Relaxed structures from a DFT study of P substituting for Si at the coincidence interface of B20 CoSi(001) with Ti-terminated TiN(111)

They can include metastable forms and reference structures, such as a clean host or a free molecule. Learned potentials proposed many of the starting structures, and made any amorphous part.

A periodic cell (Co72N45PSi71Ti60), relaxed in r2SCAN with the first 54 atoms held:
249
Lattice="8.7644 0 0 -4.3822 13.1466 0 -0.7296 0.1152 23.0593" pbc="T T T"
N 1.45 0.997 18.618
N 7.294 0.954 18.637
N 2.917 3.534 18.581
N 0.014 3.611 18.566
N 5.823 3.569 18.634
N -1.472 6.168 18.585
N 1.44 6.208 18.599
N 4.365 6.162 18.616
N 4.38 0.949 18.683
N -2.945 8.817 18.679
N -0.006 8.824 18.674
N 2.901 8.774 18.662
N -1.475 11.44 18.699
N -4.361 11.509 18.673
N 1.457 11.472 18.734
Ti 2.895 5.268 19.647
Ti -1.435 2.768 19.661
Ti -1.472 7.897 19.737
Ti 2.973 10.552 19.706
Ti 0.004 0.122 19.779
Ti 2.877 0.099 19.753
Ti 4.371 2.693 19.843
Ti 1.453 2.789 19.82
Ti 5.835 5.296 19.815
Ti -0.015 5.352 19.8
Ti 4.337 7.865 19.83
Ti -2.953 10.542 19.849
Ti 1.444 7.903 19.906
Ti -0.01 10.596 19.942
Ti 1.472 13.241 19.915
Co -0.924 4.048 21.729
Co 3.558 4.154 21.725
Si 2.731 1.835 21.796
Si -1.687 6.347 21.818
Si 2.69 6.474 21.803
Si 6.923 1.785 21.872
Co -0.784 8.612 21.863
Co 3.519 8.699 21.856
Co -0.718 12.825 21.891
Co 3.406 12.785 21.879
Si -1.666 10.73 22
Si 2.469 10.727 22.034
Si 1.313 4.169 22.196
Si -3.056 12.839 22.184
Si 5.69 4.057 22.405
Si -3.041 8.518 22.393
Co 0.435 1.923 22.494
Co 0.453 6.366 22.608
Co 4.849 6.366 22.59
Si 1.326 8.508 22.609
Co 4.795 1.92 22.721
Co -3.926 10.729 22.677
Si 1.307 12.811 22.71
Co 0.402 10.696 22.89
Co -1.032 5.253 0.847
Co 3.332 5.26 0.806
Co 3.309 0.837 0.856
Co 7.76 0.877 0.946
Si -0.131 3.102 0.88
Si 4.188 3.124 0.89
Si -0.159 7.497 0.95
Si 4.248 7.517 0.934
Co -1.062 9.614 0.976
Co 3.351 9.65 1.017
Si 4.253 11.869 1.025
Si -0.196 11.886 1.055
Si 1.208 0.915 1.699
Si 1.212 5.286 1.673
Si 5.586 5.295 1.669
Si 5.572 0.925 1.782
Co 2.079 3.045 1.765
Co 6.48 3.055 1.784
Co -2.301 7.439 1.81
Co 2.093 7.435 1.814
Si -3.178 9.686 1.774
Si 1.204 9.67 1.866
Co -2.309 11.825 1.879
Co 2.09 11.83 1.909
Co -0.112 3.979 3.041
Co 4.264 3.983 3.033
Si 3.377 1.743 3.123
Si 7.781 1.75 3.144
Si -0.987 6.109 3.101
Si 3.402 6.115 3.095
Co -0.126 8.346 3.117
Co 4.271 8.36 3.109
Co -0.125 12.76 3.147
Co 4.275 12.762 3.141
Si -0.997 10.505 3.201
Si 3.408 10.516 3.214
Si 2.02 3.929 3.902
Si 6.407 3.932 3.91
Co 1.155 1.787 4.005
Co 5.528 1.787 4.005
Co 1.149 6.17 3.97
Co 5.533 6.169 3.967
Si -2.352 8.314 3.965
Si 2.033 8.311 3.969
Si -2.368 12.699 4
Si 2.021 12.7 4.015
Co -3.226 10.558 4.061
Co 1.147 10.559 4.066
Co 3.338 5.25 5.231
Co -1.038 5.251 5.245
Co 3.334 0.87 5.3
Co 7.729 0.873 5.303
Si -0.174 3.108 5.304
Si 4.206 3.107 5.287
Si -0.167 7.493 5.335
Si 4.23 7.502 5.323
Co -1.043 9.64 5.334
Co 3.342 9.641 5.333
Si -0.175 11.873 5.398
Si 4.217 11.878 5.399
Si 1.192 5.3 6.097
Si 5.596 5.296 6.088
Si 1.186 0.916 6.179
Si 5.585 0.909 6.163
Co 2.064 3.049 6.157
Co 6.464 3.045 6.16
Co -2.304 7.454 6.192
Co 2.067 7.459 6.171
Si -3.17 9.695 6.205
Si 1.202 9.695 6.203
Co -2.31 11.823 6.277
Co 2.075 11.822 6.27
Co -0.123 3.984 7.423
Co 4.277 3.98 7.391
Si 3.395 6.138 7.428
Si 3.377 1.74 7.517
Si -0.994 6.122 7.523
Co -0.114 8.369 7.492
Co 4.282 8.377 7.485
Co -0.098 12.748 7.53
Co 4.263 12.762 7.541
Si 7.776 1.747 7.605
Si -0.986 10.51 7.646
Si 3.402 10.522 7.633
Si 1.991 3.928 8.246
Si 6.436 3.941 8.274
Co 1.125 6.195 8.315
Co 5.536 6.168 8.284
Si 2.043 8.299 8.317
Co 1.109 1.829 8.447
Co 5.564 1.787 8.357
Si -2.321 8.302 8.373
Si -2.394 12.687 8.414
Si 2.057 12.706 8.425
Co -3.244 10.541 8.506
Co 1.161 10.531 8.497
Co 3.313 5.242 9.47
Co 3.32 0.876 9.636
Si 4.218 3.125 9.649
Co -1.019 5.194 9.678
Si 4.237 7.425 9.749
Co -0.946 9.557 9.807
Co 3.328 9.566 9.773
Co 7.724 0.854 9.879
Si -0.141 7.379 9.939
Si -0.173 11.916 9.934
Si -0.144 3.092 10.176
Si 4.229 11.769 10.158
Si 5.38 5.208 10.326
Si 1.247 5.209 10.359
Si 5.449 1.006 10.492
Co 2.192 3.112 10.468
Co 6.317 3.149 10.482
Co -2.334 7.236 10.502
Co 2.111 7.347 10.479
Si 1.261 0.953 10.567
Si -3.15 9.457 10.558
P 1.258 9.602 10.576
Co -2.289 11.776 10.634
Co 1.975 11.854 10.621
Ti 4.389 2.685 12.443
Ti 2.905 5.332 12.415
Ti 2.913 0.082 12.517
Ti -0.035 5.384 12.507
Ti 4.367 8.029 12.453
Ti -1.507 8.057 12.538
Ti 0 10.614 12.504
Ti -4.387 13.142 12.54
Ti 1.416 2.679 12.607
Ti 7.308 2.655 12.583
Ti 1.445 8.042 12.604
Ti 2.92 10.58 12.566
Ti 5.896 5.372 12.653
Ti -2.94 10.659 12.712
Ti 1.49 13.154 12.694
N 4.38 4.455 13.625
N -0.014 1.783 13.741
N 2.924 1.829 13.673
N 5.833 1.822 13.723
N -1.444 4.416 13.684
N 1.447 4.485 13.659
N -0.023 7.111 13.678
N 2.912 7.103 13.669
N 5.823 7.151 13.699
N -1.473 9.763 13.738
N -0.014 12.352 13.72
N 4.364 9.718 13.76
N 1.454 9.763 13.767
N 2.933 12.311 13.789
N -2.92 12.392 13.775
Ti 1.459 0.954 14.935
Ti 4.367 0.965 14.942
Ti -0.019 3.602 14.923
Ti 2.933 3.597 14.854
Ti 5.828 3.563 14.887
Ti -1.471 6.212 14.903
Ti 1.458 6.208 14.863
Ti 4.355 6.209 14.869
Ti -2.936 8.839 14.943
Ti 2.918 8.833 14.939
Ti -0.023 8.851 14.936
Ti 7.31 0.942 14.957
Ti -1.44 11.482 14.957
Ti 1.438 11.455 14.962
Ti 4.361 11.482 14.996
N 4.372 2.705 16.148
N -0.007 5.349 16.144
N 2.915 5.338 16.123
N 5.826 5.34 16.142
N 1.466 2.715 16.153
N 7.29 2.706 16.157
N -1.474 7.963 16.18
N 1.444 7.968 16.181
N 4.369 7.958 16.172
N -2.923 10.589 16.22
N -0.011 10.585 16.223
N 2.909 10.577 16.213
N -4.386 13.221 16.203
N -1.455 13.215 16.199
N 1.443 13.212 16.211
Ti 0.008 1.826 17.404
Ti 2.916 1.831 17.416
Ti 5.825 1.816 17.42
Ti 1.443 4.445 17.354
Ti 4.392 4.443 17.396
Ti -1.481 4.47 17.402
Ti -0.002 7.083 17.414
Ti 2.905 7.09 17.415
Ti 5.817 7.078 17.423
Ti -2.931 12.328 17.431
Ti -1.466 9.724 17.483
Ti 1.437 9.718 17.482
Ti 4.374 9.708 17.468
Ti 0.006 12.33 17.504
Ti 2.905 12.356 17.472

A periodic cell (Co72N45PSi71Ti60), relaxed in r2SCAN with the first 54 atoms held:
249
Lattice="8.7644 0 0 -4.3822 13.1466 0 -0.7296 0.1152 23.0593" pbc="T T T"
N 1.45 0.997 18.618
N 7.294 0.954 18.637
N 2.917 3.534 18.581
N 0.014 3.611 18.566
N 5.823 3.569 18.634
N -1.472 6.168 18.585
N 1.44 6.208 18.599
N 4.365 6.162 18.616
N 4.38 0.949 18.683
N -2.945 8.817 18.679
N -0.006 8.824 18.674
N 2.901 8.774 18.662
N -1.475 11.44 18.699
N -4.361 11.509 18.673
N 1.457 11.472 18.734
Ti 2.895 5.268 19.647
Ti -1.435 2.768 19.661
Ti -1.472 7.897 19.737
Ti 2.973 10.552 19.706
Ti 0.004 0.122 19.779
Ti 2.877 0.099 19.753
Ti 4.371 2.693 19.843
Ti 1.453 2.789 19.82
Ti 5.835 5.296 19.815
Ti -0.015 5.352 19.8
Ti 4.337 7.865 19.83
Ti -2.953 10.542 19.849
Ti 1.444 7.903 19.906
Ti -0.01 10.596 19.942
Ti 1.472 13.241 19.915
Co -0.924 4.048 21.729
Co 3.558 4.154 21.725
Si 2.731 1.835 21.796
Si -1.687 6.347 21.818
Si 2.69 6.474 21.803
Si 6.923 1.785 21.872
Co -0.784 8.612 21.863
Co 3.519 8.699 21.856
Co -0.718 12.825 21.891
Co 3.406 12.785 21.879
Si -1.666 10.73 22
Si 2.469 10.727 22.034
Si 1.313 4.169 22.196
Si -3.056 12.839 22.184
Si 5.69 4.057 22.405
Si -3.041 8.518 22.393
Co 0.435 1.923 22.494
Co 0.453 6.366 22.608
Co 4.849 6.366 22.59
Si 1.326 8.508 22.609
Co 4.795 1.92 22.721
Co -3.926 10.729 22.677
Si 1.307 12.811 22.71
Co 0.402 10.696 22.89
Co -1.029 5.251 0.847
Co 3.335 5.258 0.806
Co 3.313 0.837 0.856
Co 7.765 0.877 0.945
Si -0.127 3.102 0.881
Si 4.191 3.124 0.892
Si 4.251 7.515 0.934
Si -0.156 7.495 0.95
Co -1.059 9.612 0.976
Co 3.354 9.649 1.016
Si 4.257 11.869 1.024
Si -0.192 11.886 1.055
Si 1.213 0.914 1.698
Si 1.216 5.284 1.674
Si 5.59 5.292 1.669
Si 5.577 0.924 1.781
Co 2.083 3.043 1.768
Co 6.485 3.054 1.785
Co -2.297 7.435 1.81
Co 2.096 7.432 1.814
Si -3.174 9.683 1.773
Si 1.208 9.667 1.864
Co -2.304 11.823 1.877
Co 2.096 11.829 1.908
Co -0.105 3.976 3.044
Co 4.271 3.98 3.036
Si 3.386 1.741 3.125
Si 7.79 1.748 3.145
Si -0.981 6.106 3.103
Si 3.407 6.111 3.096
Co -0.12 8.341 3.117
Co 4.277 8.355 3.108
Co -0.117 12.759 3.146
Co 4.285 12.761 3.139
Si -0.99 10.501 3.197
Si 3.414 10.513 3.211
Si 2.027 3.926 3.906
Si 6.415 3.927 3.913
Co 1.165 1.784 4.007
Co 5.538 1.785 4.007
Co 1.156 6.165 3.973
Co 5.538 6.163 3.969
Si -2.346 8.309 3.963
Si 2.039 8.306 3.971
Si -2.358 12.697 3.998
Si 2.031 12.698 4.011
Co -3.217 10.554 4.055
Co 1.154 10.554 4.062
Co -1.029 5.244 5.248
Co 3.345 5.245 5.234
Co 3.348 0.867 5.302
Co 7.742 0.871 5.304
Si -0.163 3.103 5.31
Si 4.215 3.102 5.29
Si -0.158 7.488 5.337
Si 4.234 7.496 5.323
Co -1.036 9.634 5.329
Co 3.354 9.635 5.326
Si -0.164 11.87 5.392
Si 4.233 11.876 5.392
Si 1.201 5.297 6.103
Si 5.604 5.287 6.088
Si 1.203 0.913 6.18
Si 5.599 0.902 6.166
Co 2.079 3.042 6.165
Co 6.473 3.031 6.173
Co -2.298 7.445 6.189
Co 2.074 7.457 6.181
Si -3.162 9.692 6.199
Si 1.213 9.689 6.196
Co 2.093 11.819 6.248
Co -2.297 11.822 6.272
Co -0.111 3.974 7.43
Co 4.288 3.972 7.396
Si 3.403 6.136 7.431
Si 3.396 1.727 7.533
Si -0.982 6.117 7.527
Co -0.104 8.363 7.488
Co 4.293 8.369 7.482
Co -0.083 12.743 7.524
Co -4.477 12.757 7.532
Si 7.797 1.739 7.61
Si -0.981 10.503 7.627
Si 3.418 10.514 7.619
Si 2 3.92 8.25
Si 6.451 3.933 8.277
Co 1.133 6.191 8.324
Co 5.548 6.153 8.283
Si 2.041 8.306 8.347
Co 5.585 1.754 8.399
Si -2.321 8.287 8.362
Co 1.172 10.545 8.444
Si -2.361 12.689 8.42
Si 2.089 12.681 8.395
Co 1.139 1.81 8.457
Co -3.233 10.553 8.496
Co 3.325 5.236 9.468
Si 4.22 3.142 9.633
Co 3.402 0.862 9.68
Co -1.008 5.187 9.687
Si 4.25 7.417 9.747
Co 3.38 9.557 9.747
Co -0.995 9.548 9.767
Co 7.712 0.856 9.877
Si -0.159 11.82 9.929
Si -0.117 7.4 9.971
Si -0.129 3.085 10.189
Si 4.238 11.747 10.176
Si 5.394 5.199 10.327
Si 1.256 5.195 10.36
P 5.499 1.035 10.522
Co 2.207 3.101 10.471
Co 6.318 3.116 10.47
Co -2.324 7.224 10.501
Co 2.139 7.314 10.494
Si 1.239 9.575 10.538
Si 1.289 0.938 10.566
Si -3.15 9.447 10.555
Co -2.277 11.78 10.633
Co 1.988 11.882 10.613
Ti 4.387 2.686 12.427
Ti 2.908 5.328 12.418
Ti 2.889 0.078 12.541
Ti -0.032 5.389 12.508
Ti 4.363 8.025 12.451
Ti -1.507 8.06 12.529
Ti -0.014 10.633 12.533
Ti -4.397 13.147 12.535
Ti 1.414 2.681 12.604
Ti 7.317 2.666 12.589
Ti 1.445 8.033 12.621
Ti 2.9 10.584 12.559
Ti 5.897 5.375 12.653
Ti -2.952 10.658 12.709
Ti 1.475 13.171 12.667
N 4.381 4.454 13.624
N -0.017 1.784 13.741
N 2.919 1.831 13.675
N 5.83 1.827 13.712
N -1.443 4.42 13.684
N 1.448 4.486 13.661
N -0.027 7.113 13.683
N 2.915 7.102 13.678
N 5.822 7.153 13.697
N -1.48 9.764 13.739
N -0.02 12.361 13.72
N 4.355 9.72 13.754
N 1.447 9.763 13.773
N 2.921 12.317 13.781
N -2.932 12.393 13.777
Ti 1.451 0.956 14.939
Ti 4.365 0.963 14.938
Ti -0.019 3.602 14.925
Ti 2.934 3.595 14.851
Ti 5.826 3.565 14.887
Ti -1.471 6.214 14.902
Ti 1.458 6.208 14.867
Ti 4.355 6.211 14.87
Ti -2.94 8.84 14.941
Ti 2.914 8.839 14.939
Ti -0.026 8.853 14.937
Ti 7.303 0.944 14.953
Ti -1.448 11.484 14.961
Ti 1.432 11.46 14.956
Ti 4.357 11.485 14.99
N 4.371 2.705 16.146
N -0.009 5.35 16.145
N 2.915 5.337 16.124
N 5.826 5.34 16.142
N 1.466 2.716 16.154
N 7.288 2.706 16.156
N -1.477 7.964 16.18
N 1.442 7.97 16.183
N 4.367 7.959 16.173
N -2.928 10.59 16.219
N -0.013 10.588 16.224
N 2.905 10.58 16.211
N -4.39 13.223 16.202
N -1.457 13.217 16.199
N 1.44 13.214 16.21
Ti 0.006 1.826 17.404
Ti 2.916 1.832 17.416
Ti 5.824 1.817 17.419
Ti 1.443 4.446 17.355
Ti 4.391 4.444 17.396
Ti -1.482 4.47 17.401
Ti -0.003 7.084 17.415
Ti 2.905 7.091 17.416
Ti 5.817 7.078 17.423
Ti -2.933 12.328 17.431
Ti -1.468 9.725 17.483
Ti 1.436 9.719 17.484
Ti 4.373 9.708 17.468
Ti 0.005 12.331 17.505
Ti 2.904 12.356 17.47

A periodic cell (Co72N45PSi71Ti60), relaxed in r2SCAN with the first 54 atoms held:
249
Lattice="8.7644 0 0 -4.3822 13.1466 0 -0.7296 0.1152 23.0593" pbc="T T T"
N 1.45 0.997 18.618
N 7.294 0.954 18.637
N 2.917 3.534 18.581
N 0.014 3.611 18.566
N 5.823 3.569 18.634
N -1.472 6.168 18.585
N 1.44 6.208 18.599
N 4.365 6.162 18.616
N 4.38 0.949 18.683
N -2.945 8.817 18.679
N -0.006 8.824 18.674
N 2.901 8.774 18.662
N -1.475 11.44 18.699
N -4.361 11.509 18.673
N 1.457 11.472 18.734
Ti 2.895 5.268 19.647
Ti -1.435 2.768 19.661
Ti -1.472 7.897 19.737
Ti 2.973 10.552 19.706
Ti 0.004 0.122 19.779
Ti 2.877 0.099 19.753
Ti 4.371 2.693 19.843
Ti 1.453 2.789 19.82
Ti 5.835 5.296 19.815
Ti -0.015 5.352 19.8
Ti 4.337 7.865 19.83
Ti -2.953 10.542 19.849
Ti 1.444 7.903 19.906
Ti -0.01 10.596 19.942
Ti 1.472 13.241 19.915
Co -0.924 4.048 21.729
Co 3.558 4.154 21.725
Si 2.731 1.835 21.796
Si -1.687 6.347 21.818
Si 2.69 6.474 21.803
Si 6.923 1.785 21.872
Co -0.784 8.612 21.863
Co 3.519 8.699 21.856
Co -0.718 12.825 21.891
Co 3.406 12.785 21.879
Si -1.666 10.73 22
Si 2.469 10.727 22.034
Si 1.313 4.169 22.196
Si -3.056 12.839 22.184
Si 5.69 4.057 22.405
Si -3.041 8.518 22.393
Co 0.435 1.923 22.494
Co 0.453 6.366 22.608
Co 4.849 6.366 22.59
Si 1.326 8.508 22.609
Co 4.795 1.92 22.721
Co -3.926 10.729 22.677
Si 1.307 12.811 22.71
Co 0.402 10.696 22.89
Co -1.031 5.254 0.847
Co 3.333 5.261 0.806
Co 3.31 0.839 0.857
Co 7.762 0.878 0.946
Si -0.129 3.104 0.881
Si 4.189 3.126 0.891
Si 4.249 7.518 0.934
Si -0.157 7.498 0.95
Co -1.061 9.615 0.977
Co 3.352 9.652 1.016
Si 4.255 11.871 1.025
Si -0.194 11.887 1.056
Si 1.21 0.917 1.699
Si 1.214 5.288 1.673
Si 5.588 5.296 1.669
Si 5.574 0.927 1.782
Co 2.08 3.047 1.767
Co 6.482 3.057 1.784
Co -2.299 7.441 1.81
Co 2.094 7.437 1.814
Si -3.176 9.688 1.774
Si 1.206 9.673 1.866
Co -2.307 11.827 1.878
Co 2.092 11.833 1.909
Co -0.109 3.982 3.042
Co 4.266 3.985 3.034
Si 3.38 1.746 3.124
Si 7.784 1.753 3.145
Si -0.983 6.112 3.101
Si 3.404 6.117 3.095
Co -0.123 8.349 3.118
Co 4.273 8.362 3.108
Co -0.122 12.763 3.148
Co 4.278 12.766 3.141
Si -0.994 10.508 3.2
Si 3.41 10.519 3.213
Si 2.022 3.933 3.904
Si 6.411 3.935 3.91
Co 1.158 1.79 4.007
Co 5.531 1.791 4.005
Co 1.153 6.174 3.972
Co 5.534 6.17 3.966
Si -2.349 8.317 3.961
Si 2.036 8.315 3.973
Si -2.365 12.703 3.999
Si 2.024 12.704 4.016
Co -3.223 10.562 4.058
Co 1.15 10.563 4.067
Co -1.031 5.255 5.245
Co 3.339 5.254 5.233
Co 3.336 0.874 5.301
Co 7.735 0.878 5.305
Si -0.168 3.114 5.307
Si 4.208 3.111 5.288
Si -0.158 7.499 5.336
Si 4.228 7.505 5.321
Co -1.041 9.644 5.334
Co 3.347 9.646 5.331
Si -0.171 11.878 5.398
Si 4.222 11.884 5.401
Si 1.197 5.311 6.103
Si 5.6 5.297 6.085
Si 1.189 0.919 6.182
Si 5.589 0.916 6.163
Co 2.069 3.053 6.159
Co 6.468 3.051 6.162
Co -2.3 7.451 6.178
Co 2.072 7.472 6.187
Si -3.169 9.697 6.198
Si 1.209 9.705 6.205
Co -2.312 11.824 6.278
Co 2.086 11.832 6.268
Co -0.118 3.991 7.426
Co 4.283 3.986 7.392
Si 3.395 6.143 7.431
Si 3.381 1.744 7.524
Si -0.984 6.129 7.522
Co -0.107 8.377 7.489
Co 4.285 8.383 7.483
Co -0.097 12.755 7.524
Si 7.782 1.756 7.6
Si -0.985 10.516 7.64
Si 3.41 10.525 7.639
Co 4.27 12.763 7.556
Si 1.992 3.932 8.246
Si 6.445 3.95 8.279
Co 1.128 6.213 8.326
Co 5.545 6.168 8.279
Si -2.314 8.289 8.332
Co 1.118 1.834 8.444
Co 5.567 1.797 8.357
Si 2.043 8.333 8.357
Si -2.379 12.688 8.412
Si 2.052 12.716 8.424
Co -3.233 10.528 8.534
Co 1.161 10.556 8.465
Co 3.316 5.237 9.465
Co 3.33 0.867 9.646
Si 4.223 3.127 9.655
Co -1.018 5.221 9.691
Si 4.232 7.414 9.716
Co -1.035 9.557 9.792
Co 3.425 9.576 9.789
Co 7.727 0.885 9.856
Si -0.126 7.413 9.982
Si -0.156 11.878 9.966
Si 4.215 11.839 10.093
Si -0.142 3.109 10.177
Si 5.382 5.225 10.328
Si 1.252 5.215 10.361
Si 5.46 1.011 10.493
Co 2.194 3.114 10.469
Co 6.321 3.162 10.484
Co -2.36 7.285 10.489
Co 2.143 7.333 10.487
Si 1.247 9.589 10.543
Si 1.265 0.96 10.564
P -3.127 9.472 10.595
Co -2.302 11.777 10.621
Co 1.998 11.888 10.632
Ti 4.388 2.684 12.445
Ti 2.912 5.331 12.416
Ti 4.372 8.024 12.432
Ti 2.904 0.079 12.516
Ti -0.029 5.375 12.513
Ti -1.492 8.053 12.535
Ti -0.01 10.628 12.542
Ti -4.396 13.139 12.531
Ti 1.415 2.678 12.606
Ti 7.307 2.655 12.582
Ti 1.446 8.03 12.619
Ti 2.888 10.582 12.574
Ti 5.9 5.372 12.652
Ti -2.952 10.646 12.698
Ti 1.482 13.159 12.7
N 4.383 4.454 13.625
N -0.016 1.781 13.739
N 2.92 1.828 13.673
N 5.832 1.823 13.727
N -1.442 4.413 13.686
N 1.45 4.484 13.662
N -0.024 7.105 13.683
N 2.919 7.102 13.671
N 5.826 7.15 13.694
N 4.358 9.711 13.741
N -1.48 9.758 13.734
N -0.021 12.356 13.727
N 1.449 9.757 13.781
N 2.928 12.313 13.793
N -2.925 12.389 13.767
Ti 1.455 0.949 14.931
Ti 4.362 0.962 14.943
Ti -0.02 3.598 14.925
Ti 2.934 3.596 14.854
Ti 5.828 3.563 14.889
Ti -1.47 6.211 14.902
Ti 1.46 6.207 14.865
Ti 4.357 6.207 14.867
Ti -2.937 8.836 14.939
Ti -0.023 8.849 14.939
Ti 2.918 8.835 14.94
Ti 7.31 0.94 14.957
Ti -1.449 11.479 14.958
Ti 1.435 11.454 14.969
Ti 4.361 11.479 14.988
N 4.372 2.705 16.149
N -0.007 5.348 16.144
N 2.917 5.337 16.124
N 5.827 5.339 16.143
N 1.466 2.712 16.153
N 7.289 2.704 16.158
N -1.476 7.962 16.18
N 1.444 7.968 16.183
N 4.369 7.957 16.172
N -2.927 10.586 16.218
N -0.014 10.585 16.226
N 2.908 10.576 16.213
N -4.387 13.22 16.202
N -1.457 13.213 16.199
N 1.441 13.213 16.214
Ti 0.008 1.826 17.404
Ti 2.915 1.831 17.416
Ti 5.825 1.816 17.42
Ti 1.444 4.445 17.354
Ti 4.392 4.443 17.397
Ti -1.482 4.47 17.402
Ti -0.003 7.082 17.415
Ti 2.905 7.09 17.415
Ti 5.817 7.078 17.423
Ti -2.933 12.327 17.43
Ti -1.468 9.724 17.483
Ti 1.436 9.717 17.483
Ti 4.374 9.708 17.467
Ti 0.005 12.33 17.507
Ti 2.906 12.355 17.47
